Relaxed surfaces of Lu2WO6 (P2/c)

Miller indices refer to the conventional cell with roughly a = 7.5 Å, b = 5.2 Å, c = 11.2 Å, beta = 104.5°. A slab's termination, or an adsorbate's site, needn't be the most stable one. Unless it was free, the lattice is the bulk crystal's, which may come from another functional.

A (013) slab (32 Lu, 96 O and 16 W atoms), relaxed in r2SCAN:
144
Lattice="7.5361 0 0 -2.8486 19.1326 0 0 0 27.1228" pbc="T T F"
O 4.704 3.81 7.409
O 0.044 10.899 7.829
O 1.546 1.604 8.056
O 3.581 12.006 8.248
O 4.869 14.461 8.195
O 0.998 8.091 8.286
O 4.232 0.776 8.402
O 3.374 17.408 8.438
O 5.035 8.242 8.464
O -0.104 17.685 8.536
O -0.667 4.879 8.608
O 2.006 14.105 8.774
W 2.573 0.377 8.904
Lu 1.007 3.603 9.015
Lu -0.821 6.992 9.042
W 0.932 9.895 8.995
Lu 4.858 10.323 9.002
W 5.077 3.949 9.065
Lu 3.127 7.401 9.117
O 2.791 9.604 9.063
W 3.73 13.508 9.201
Lu -2.228 16.537 9.161
Lu 6.214 0.204 9.335
Lu 0.017 13.074 9.333
Lu 1.788 16.341 9.39
O 6.338 2.523 9.475
O 4.668 5.793 9.548
O 3.331 3.446 9.597
O -2.104 18.731 9.654
O 5.595 12.362 9.795
O -0.436 15.146 9.761
O 1.498 5.891 9.956
O -0.408 9.235 10.075
O 1.168 11.39 10.126
O 3.736 15.454 10.226
O 2.682 0.965 10.641
O 1.976 18.226 10.638
O 0.969 3.579 11.066
O 4.72 10.098 11.105
O 3.372 13.025 11.081
O -0.651 6.645 11.173
O 3.506 7.686 11.211
O 5.133 3.924 11.449
O -1.52 16.684 11.355
O 0.046 13.341 11.549
O 1.348 15.688 11.542
O 6.724 0.498 11.624
Lu 3.139 2.918 11.809
W 1.053 5.598 11.789
W -0.418 15.241 11.79
Lu -1.574 18.825 11.834
Lu 4.865 6.012 11.922
O 1.924 9.583 11.932
Lu 6.753 2.683 12.042
Lu 5.429 12.13 12.006
O 2.769 5.111 12.175
Lu -0.157 8.663 12.222
Lu 1.691 11.897 12.257
Lu 3.41 15.113 12.305
W 3.664 9.186 12.368
W 2.247 18.729 12.419
O -2.067 14.312 12.493
O 4.691 1.489 12.655
O -0.464 10.793 12.673
O 0.482 18.295 12.708
O 3.35 17.279 12.808
O 1.217 7.054 12.891
O 5.344 8.174 12.9
O 1.449 1.7 12.96
O -0.111 4.717 12.978
O 3.758 11.067 13.111
O 2.113 13.794 13.549
O -0.274 15.8 13.574
O -1.919 18.527 14.012
O 4.799 5.744 14.145
O 6.879 2.288 14.223
O 3.471 3.408 14.232
O 3.239 8.762 14.163
O -1.511 12.315 14.315
O 1.357 11.299 14.415
O 2.303 18.801 14.45
O -0.003 8.973 14.467
O 3.906 15.282 14.63
W -0.408 10.865 14.704
W 1.024 1.275 14.755
Lu -1.571 14.481 14.818
Lu 4.844 1.798 14.901
O 1.918 5.35 14.948
Lu 0.147 17.697 14.866
Lu 5.47 7.779 15.081
Lu 3.946 17.464 15.117
O 2.763 0.878 15.191
Lu -0.178 4.449 15.201
W 3.634 4.863 15.334
Lu 1.548 7.543 15.314
Lu 3.413 10.769 15.289
W 2.257 14.353 15.333
O 5.499 9.964 15.499
O 0.491 13.906 15.58
O 1.793 16.253 15.574
O -0.446 6.537 15.674
O 3.358 12.91 15.768
O 1.182 2.776 15.912
O 5.339 3.816 15.95
O -0.033 0.363 16.018
O -1.533 16.569 16.042
O 3.719 6.882 16.057
O 2.006 9.497 16.482
O -0.137 11.368 16.485
O -1.897 14.14 16.897
O 5.095 1.226 17.048
O 0.671 18.204 16.997
O 3.19 4.57 17.167
O 3.78 17.232 17.327
O 2.275 14.448 17.362
O 1.357 7.015 17.526
O 3.943 10.863 17.469
O 0.02 4.669 17.575
O 5.886 7.938 17.648
Lu 0.051 13.253 17.732
Lu -1.527 10.257 17.788
Lu 1.822 16.52 17.79
W -1.891 16.086 17.922
Lu 1.56 3.06 18.005
Lu 4.066 13.057 17.962
Lu 7.366 0.138 18.121
W 3.756 0.567 18.127
O 1.897 0.858 18.059
Lu 5.508 3.469 18.081
W -0.39 6.512 18.058
Lu 3.681 6.858 18.108
W 2.115 10.084 18.218
O -0.167 15.489 18.349
O 5.355 5.582 18.515
O 1.942 11.909 18.587
O 7.189 2.22 18.659
O 0.455 9.685 18.721
O -1.535 12.186 18.685
O 3.69 2.371 18.837
O 4.506 15.133 18.928
O -1.742 17.588 18.874
O 3.142 8.857 19.067
O 1.795 18.695 19.294
O -0.016 6.651 19.714

A (013) slab (32 Lu, 96 O and 16 W atoms), relaxed in r2SCAN with the first 60 atoms held:
144
Lattice="7.5361 0 0 -2.8486 19.1326 0 0 0 26.7324" pbc="T T F"
O 3.486 7.757 11.189
O 3.278 13.063 11.213
O -0.673 6.582 11.286
O -1.502 16.683 11.373
O 5.167 4.005 11.459
O 1.334 15.652 11.5
O -0.014 13.319 11.587
O 6.785 0.459 11.656
W 0.999 5.594 11.844
W -0.426 15.214 11.807
Lu 3.056 2.904 11.894
Lu 4.801 6.122 11.935
Lu -1.537 18.82 11.852
O 1.929 9.647 12.043
Lu 6.824 2.661 12.061
O 2.758 5.15 12.142
Lu 5.4 12.136 12.124
Lu -0.113 8.675 12.25
W 3.689 9.203 12.341
Lu 1.632 11.893 12.291
Lu 3.376 15.109 12.333
W 2.264 18.715 12.378
O -2.097 14.338 12.529
O 4.702 1.478 12.598
O -0.48 10.792 12.726
O 0.505 18.277 12.685
O 3.341 17.247 12.812
O 5.36 8.215 12.899
O 1.41 1.734 12.972
O 1.202 7.04 12.996
O -0.078 4.66 13.058
O 3.743 11.091 13.162
O 2.061 13.825 13.59
O -0.222 15.769 13.571
O -1.904 18.503 13.999
O 4.765 5.801 14.103
O 3.486 3.421 14.165
O 3.278 8.727 14.189
O 6.863 2.247 14.262
O -1.502 12.347 14.348
O 2.319 18.802 14.435
O 1.334 11.317 14.475
O -0.014 8.983 14.562
O 3.936 15.256 14.632
W 0.999 1.259 14.819
W -0.426 10.879 14.783
Lu -1.537 14.485 14.828
Lu 4.801 1.787 14.911
Lu 0.207 17.701 14.87
O 1.929 5.312 15.018
Lu 3.975 17.458 15.037
O 2.758 0.814 15.118
Lu 5.4 7.801 15.099
Lu -0.113 4.339 15.225
W 3.689 4.867 15.316
Lu 1.632 7.557 15.266
Lu 3.376 10.774 15.308
W 2.264 14.38 15.353
O 5.439 10.003 15.504
O 1.853 16.275 15.574
O 4.814 3.594 7.605
O 2.361 5.56 7.789
O 0.632 8.283 8.008
O -0.202 11.033 8.011
O 1.635 1.633 8.084
O 4.79 14.451 8.21
O 3.496 12.005 8.313
O 4.256 0.706 8.437
O 5.036 8.265 8.482
O 3.387 17.369 8.452
O -0.098 17.652 8.586
Lu 1.487 4.007 8.79
O -0.628 4.805 8.821
W 2.586 0.384 8.938
Lu 3.13 7.152 8.876
W 0.827 9.849 8.935
O 1.96 14.085 8.881
O 2.658 9.521 8.971
Lu 4.741 10.297 8.964
Lu -0.844 6.963 9.09
W 5.199 3.907 9.237
Lu -2.214 16.522 9.172
Lu 6.252 0.207 9.319
W 3.722 13.497 9.28
Lu 1.779 16.312 9.349
Lu -0.019 12.978 9.355
O 4.727 5.84 9.65
O -2.085 18.72 9.676
O 6.194 2.384 9.754
O 3.375 3.459 9.775
O -0.515 15.082 9.811
O 5.466 12.432 9.907
O 1.418 6.224 10.133
O -0.32 9.097 10.175
O 1.108 11.341 10.199
O 3.752 15.441 10.276
O 2.011 18.205 10.644
O 2.687 0.954 10.695
O 0.954 3.729 11.042
O 4.716 10.137 11.122
O 0.494 13.939 15.67
O 3.343 12.918 15.83
O -0.401 6.548 15.941
O 1.251 2.758 15.971
O 5.337 3.892 15.974
O -0.025 0.352 16.08
O -1.5 16.581 16.089
O 3.668 6.893 16.168
O 1.984 9.366 16.575
O -0.15 11.363 16.576
O -1.897 14.159 16.948
O 0.72 18.237 17.041
O 5.057 1.323 17.081
O 3.268 4.622 17.261
O 3.811 17.235 17.349
O 2.258 14.446 17.44
O -0.028 4.573 17.537
O 3.888 10.825 17.536
O 5.756 7.871 17.704
W -0.523 6.384 17.842
Lu 5.981 10.298 17.834
Lu 0.05 13.285 17.768
Lu 1.869 16.494 17.799
W -1.882 16.082 17.937
Lu 4.044 13.084 17.984
O 1.918 0.853 18.123
Lu 1.602 3.017 18.06
Lu 5.488 3.374 18.119
Lu 7.387 0.069 18.177
W 3.776 0.556 18.174
Lu 3.767 6.835 18.23
W 2.095 10.046 18.283
O -0.155 15.508 18.392
O 1.047 6.849 18.475
O 7.196 2.206 18.705
O 1.905 11.854 18.665
O -1.57 12.187 18.726
O 5.539 5.596 18.814
O 0.42 9.638 18.765
O 3.689 2.38 18.929
O -1.713 17.587 18.916
O 4.493 15.147 18.952
O 3.108 8.78 19.133
O 1.877 18.74 19.335

A (21-1) slab (32 Lu, 96 O and 16 W atoms), relaxed in r2SCAN:
144
Lattice="12.368 0 0 -6.1611 11.352 0 0 0 27.4361" pbc="T T F"
O 8.354 2.093 7.441
O 0.867 5.901 7.647
O 2.967 2.978 8.215
O 6.609 5.621 8.21
O 2.953 0.204 8.283
O 2.876 7.751 8.319
O 5.973 9.535 8.353
O 9.444 4.779 8.531
O -3.14 7.437 8.539
O -0.079 9.328 8.563
O 0.47 2.01 8.728
O 3.264 11.304 8.76
O 3.754 5.496 8.994
W 8.191 5.948 9.024
W 1.978 6.166 8.955
Lu 11.526 0.103 9.14
W 8.416 1.646 9.085
Lu 4.999 3.69 9.106
Lu 5.058 7.583 9.073
Lu -4.379 9.416 9.103
W 2.247 1.674 9.178
Lu 1.974 9.597 9.199
Lu -1.123 11.122 9.198
O 7.07 0.35 9.324
Lu -0.868 3.937 9.464
O 7.119 3.019 9.595
Lu -1.105 7.815 9.559
O 10.174 2.247 9.666
O 4.393 1.725 9.872
O 7.097 7.632 9.875
O 1.211 4.734 9.968
O -2.342 9.572 10.024
O 1.095 7.365 10.134
O -4.939 11.242 10.104
O 4.039 9.042 10.281
O -1.551 5.791 10.592
O 7.955 5.449 10.751
O 2.175 2.263 10.976
O 5.058 3.956 11.208
O 5.075 6.629 11.304
O 4.977 11.332 11.257
O 1.969 9.769 11.373
O 8.362 1.595 11.456
O -0.688 3.577 11.61
O -0.911 11.076 11.588
O -0.895 8.386 11.69
Lu 7.317 3.523 11.755
O -3.981 9.107 11.764
O 2.713 5.881 12.023
Lu 7.168 7.196 12.041
W -2.207 9.686 12.034
W 4.003 9.677 12.002
Lu 4.172 1.809 12.067
Lu 1.414 4.056 12.111
Lu 10.381 1.843 12.199
Lu -5.295 10.925 12.204
W -1.745 5.298 12.397
W 4.441 5.339 12.444
Lu 1.25 7.746 12.36
O 5.728 9.127 12.363
Lu 7.302 0.074 12.524
O 9.384 3.925 12.521
O 3.039 0.008 12.709
O -2.95 6.634 12.699
O 0.062 5.829 12.761
O 6.153 2.076 13.003
O 6.419 5.208 13.021
O 3.473 3.66 13.117
O 3.323 8.353 13.06
O 0.114 1.345 13.243
O 3.367 11.077 13.164
O 0.542 9.494 13.663
O -2.232 9.156 13.773
O 4.357 5.953 14.193
O 0.998 3.638 14.319
O 7.311 7.574 14.272
O 10.42 2.09 14.415
O -1.682 5.222 14.433
O -5.013 10.297 14.376
O 7.421 0.664 14.737
O 4.409 1.469 14.675
O 1.433 7.29 14.727
O 7.455 3.373 14.915
Lu -2.831 7.224 14.912
W 0.03 1.959 14.992
W 6.216 2 15.039
O 4.951 9.523 15.073
Lu -2.94 10.904 15.076
Lu 6.458 5.455 15.237
Lu 3.605 7.725 15.232
Lu 3.057 3.242 15.325
Lu 9.672 0.102 15.395
O 1.759 1.417 15.413
Lu 0.3 5.489 15.369
W 0.518 8.964 15.402
W 6.675 8.973 15.434
Lu 9.523 3.775 15.681
O 2.291 9.543 15.672
O -0.795 10.264 15.746
O 5.159 3.721 15.826
O -0.779 7.574 15.848
O 8.477 5.703 15.98
O 11.765 0.67 16.132
O -3.658 8.881 16.064
O -0.586 3.342 16.228
O 5.702 7.318 16.179
O 2.296 5.035 16.46
O 8.884 1.849 16.685
O 6.022 1.508 16.844
O 6.639 9.608 17.155
O 3.249 7.408 17.332
O -2.785 11.285 17.302
O 0.652 9.078 17.412
O 3.26 2.564 17.468
O 0.078 5.573 17.564
O 3.581 11.018 17.561
O 9.72 4.279 17.841
O 6.666 5.051 17.77
Lu -0.585 10.835 17.878
Lu 5.34 3.362 17.972
O -2.598 6.948 18.112
Lu -0.567 7.528 18.238
Lu -3.664 9.053 18.237
Lu -0.528 3.608 18.33
W 2.224 5.624 18.258
Lu 5.313 7.195 18.296
Lu 2.689 9.234 18.333
W 8.648 1.35 18.412
O 0.717 1.802 18.442
W 8.423 5.653 18.352
Lu 5.62 11.067 18.363
W 2.493 1.133 18.482
O 4.001 5.288 18.708
O 7.414 7.346 18.676
O 7.395 2.519 18.905
O -1.611 9.322 18.873
O 1.45 11.213 18.897
O 4.705 9.115 19.083
O -4.565 10.899 19.117
O 10.23 1.677 19.226
O 1.504 4.32 19.221
O 1.518 7.094 19.153
O 3.604 1.397 19.789
O 8.485 5.206 19.995

A (100) slab (16 Lu, 48 O and 8 W atoms), relaxed in r2SCAN:
72
Lattice="5.2583 0 0 0 11.1946 0 0 0 29.9909" pbc="T T F"
O 3.365 3.436 7.492
O 2.261 8.765 7.596
Lu 3.723 7.227 8.167
O 0.563 10.757 8.373
O 4.707 5.4 8.602
W 3.929 3.6 9.096
O 0.103 8.001 9.104
W 1.443 9.411 9.091
O 0.132 2.442 9.204
Lu 4.467 0.538 9.893
O 2.979 2.066 9.857
O 2.612 7.503 9.862
O 2.515 4.527 10.038
O 2.911 10.128 9.963
Lu 0.962 5.97 10.077
O 0.353 9.883 10.845
O 5.141 4.324 10.988
Lu 1.446 2.799 11.217
Lu 3.924 8.46 11.415
O 5.135 1.257 11.79
O 0.179 6.923 11.815
O 2.531 1.036 12.403
O 2.781 6.671 12.485
Lu 4.286 5.066 12.797
Lu 1.004 10.719 12.821
O 2.798 3.46 12.873
O 2.482 9.104 12.882
W 3.925 1.796 13.387
W 1.349 7.397 13.421
O 0.065 3.102 13.498
O 5.195 8.749 13.469
O 4.488 0.148 14.025
O 0.777 5.754 14.035
O 3.348 5.241 14.904
O 1.925 10.892 14.917
Lu 1.645 3.721 14.978
Lu 3.614 9.391 15.013
O 3.333 2.22 15.074
O 1.91 7.871 15.087
O 0.771 1.77 15.966
O 4.481 7.359 15.956
O 0.064 4.363 16.522
O 5.193 10.011 16.493
W 1.333 0.122 16.604
W 3.91 5.715 16.57
O 2.777 4.008 17.109
O 2.46 9.652 17.118
Lu 4.255 2.393 17.17
Lu 0.973 8.046 17.194
O 2.478 6.441 17.506
O 2.727 0.882 17.588
O 0.123 0.661 18.201
O 5.079 6.189 18.176
Lu 1.335 4.652 18.576
Lu 3.813 10.313 18.774
O 0.117 8.788 19.003
O 4.906 3.229 19.146
Lu 4.296 7.142 19.914
O 2.347 2.984 20.028
O 2.744 8.586 19.953
Lu 0.791 1.38 20.098
O 2.647 5.609 20.129
O 2.279 11.047 20.134
O 5.126 10.67 20.787
W 3.816 3.701 20.9
O 5.155 5.111 20.887
W 1.329 9.512 20.895
O 0.551 7.712 21.389
O 4.696 2.355 21.618
Lu 1.535 5.886 21.824
O 2.997 4.347 22.394
O 1.893 9.676 22.499

A (102) slab (24 Lu, 72 O and 12 W atoms), relaxed in r2SCAN with the first 42 atoms held:
108
Lattice="5.2583 0 0 0 20.937 0 0 0 28.1913" pbc="T T F"
O 4.452 1.968 12.021
O 0.807 12.436 12.021
Lu 1.37 8.459 12.147
Lu 3.889 18.928 12.147
O 0.807 4.483 12.274
O 4.452 14.951 12.274
Lu 4.295 5.769 12.689
Lu 0.963 16.237 12.689
O 2.819 10.014 12.778
O 2.439 20.483 12.778
O 1.882 2.234 12.987
O 3.376 12.702 12.987
O 0.091 10.159 13.438
O 5.168 20.627 13.438
O 5.042 7.676 13.52
O 0.217 18.145 13.52
W 1.347 3.743 13.892
W 3.911 14.211 13.892
O 2.804 4.909 14.044
O 2.455 15.377 14.044
Lu 3.593 1.216 14.096
O 2.455 7.992 14.147
Lu 1.665 11.685 14.096
O 2.804 18.461 14.147
W 3.911 9.158 14.299
W 1.347 19.627 14.299
O 0.217 5.225 14.671
O 5.042 15.693 14.671
O 5.168 2.742 14.753
O 0.091 13.211 14.753
O 1.882 0.198 15.204
O 3.376 10.667 15.204
O 2.439 2.887 15.414
O 2.819 13.355 15.414
Lu 0.963 7.132 15.503
Lu 4.295 17.601 15.503
O 4.452 8.418 15.918
O 0.807 18.886 15.918
Lu 3.889 4.441 16.044
Lu 1.37 14.91 16.044
O 4.452 0.465 16.17
O 0.807 10.933 16.17
O 2.794 0.547 7.589
Lu 1.671 1.98 8.448
O 0.24 18.827 8.422
O 4.834 8.548 8.456
O 3.002 6.554 8.916
Lu 4.011 20.487 8.908
O 2.97 3.573 9.003
O 2.128 16.925 8.992
Lu 0.847 10.161 9.193
O 2 12.309 9.283
O 5.187 1.251 9.51
O 4.944 14.346 9.518
O 0.32 3.67 9.721
W 3.913 7.774 9.821
O 4.852 11.753 9.812
W 1.195 18.229 9.804
O 2.557 9.107 10.036
O 2.593 19.423 10.075
O 2.671 1.384 10.234
Lu 1.793 5.213 10.291
W 0.87 13.234 10.305
Lu 3.514 15.831 10.334
W 4.07 2.803 10.373
O 0.034 6.725 10.663
O 5.191 17.19 10.801
O 0.094 19.776 10.813
O 5.138 9.331 10.872
O 1.873 14.627 11.025
O 3.429 4.243 11.363
O 2.82 6.94 11.498
Lu 0.994 0.644 11.566
O 2.479 17.323 11.597
Lu 4.275 11.142 11.74
Lu 0.983 1.759 16.451
Lu 4.264 12.257 16.625
O 2.78 16.515 16.594
O 2.438 5.961 16.693
O 1.83 8.657 16.829
O 3.385 19.211 17.166
O 0.121 3.57 17.32
O 5.164 14.062 17.378
O 0.067 16.647 17.39
O 5.225 6.176 17.529
W 1.188 10.098 17.818
Lu 3.466 7.687 17.901
Lu 1.744 18.007 17.857
W 4.388 20.604 17.887
O 2.588 11.517 17.957
O 2.665 14.415 18.116
O 2.702 3.794 18.155
O 0.406 1.148 18.379
W 1.345 5.127 18.37
W 4.063 15.609 18.388
O 4.938 9.231 18.471
O 0.071 11.649 18.682
O 0.314 19.492 18.673
O 3.258 0.592 18.908
Lu 4.411 2.74 18.998
O 2.289 9.328 19.188
O 3.131 16.913 19.2
O 2.256 6.347 19.275
Lu 1.247 13.35 19.284
O 0.425 4.353 19.735
Lu 3.587 10.921 19.744
O 5.019 15.011 19.769
O 2.464 12.354 20.602
